Relaxed point defects in VMn4Co14 (P-1)

Each is one defect in a periodic cell, named by the atoms that it adds and removes. Nearby atoms may have rearranged, and its site needn't be the most stable one. Unless it was free, the lattice is the bulk crystal's, which may come from another functional.

One interstitial H atom (Co56HMn16V4, net moment 154.9 μB), relaxed in r2SCAN with the lattice free:
77
Lattice="1.582 2.5814 9.3879 -4.7456 9.105 -0.0188 -4.7519 -7.8182 4.7138" pbc="T T T"
Co -2.002 1.164 0.853
Co -4.361 7.096 1.324
Co -3.929 2.359 1.724
Co -1.991 3.857 1.805
Co -1.574 -0.787 2.205
Co -5.938 3.543 2.582
Mn -3.945 5.053 2.707
Co -3.592 0.357 3.059
Mn -1.591 1.836 3.195
V -3.177 -4.329 3.487
Co -5.954 6.254 3.52
Mn -3.944 7.724 3.677
Co -5.503 1.555 3.947
Co -3.561 3.006 4.083
Co -1.577 4.472 4.173
Co -5.183 -3.112 4.322
Mn -3.165 -1.663 4.444
Co -1.184 -0.169 4.585
Co -7.516 2.729 4.775
Mn -5.536 4.222 4.922
Co -3.512 5.675 5.049
Co -7.104 -1.9 5.2
Co -5.131 -0.442 5.292
Co -3.192 1.008 5.424
Co -1.216 2.464 5.544
Mn -4.752 -5.166 5.689
Co -2.748 -3.695 5.843
V -5.534 6.88 5.86
Co -3.586 8.387 6.011
Mn -7.105 0.725 6.173
Co -5.104 2.203 6.314
Co -3.146 3.669 6.406
Co -1.209 5.153 6.491
Mn -4.746 -2.489 6.673
Co -2.763 -0.976 6.78
Co -0.796 0.514 6.889
Co -9.098 1.923 7.03
Co -7.124 3.351 7.158
Co -5.162 4.834 7.271
Mn -3.154 6.335 7.377
Co -6.693 -1.295 7.574
Co -4.764 0.191 7.66
Co -2.807 1.659 7.748
Mn -0.798 3.131 7.887
Co -4.337 -4.537 8.045
Co -5.253 7.537 8.147
V -2.411 -3.044 8.172
Mn -3.143 9.039 8.361
Co -6.693 1.396 8.515
Co -4.717 2.85 8.641
Co -2.767 4.295 8.774
Co -0.76 5.748 8.862
Co -4.406 -1.818 9.016
Mn -2.391 -0.362 9.14
H -3.943 7.537 9.073
Co -0.397 1.124 9.279
Co -8.706 2.57 9.374
Co -6.73 4.021 9.469
Mn -4.748 5.503 9.619
Co -2.628 6.924 9.778
Co -6.334 -0.614 9.892
Co -4.351 0.851 9.987
Co -2.402 2.296 10.119
Mn -3.963 -3.869 10.382
Co -1.953 -2.398 10.531
V -4.757 8.205 10.622
Mn -6.322 2.013 10.869
Co -4.312 3.49 11.008
Mn -3.952 -1.198 11.365
Co -1.965 0.312 11.481
Co -8.307 3.219 11.72
Co -6.327 4.645 11.85
Co -5.899 -0.008 12.267
Co -3.973 1.479 12.355
Co -3.531 -3.246 12.736
Co -5.899 2.687 13.207
Co -7.911 3.858 14.072
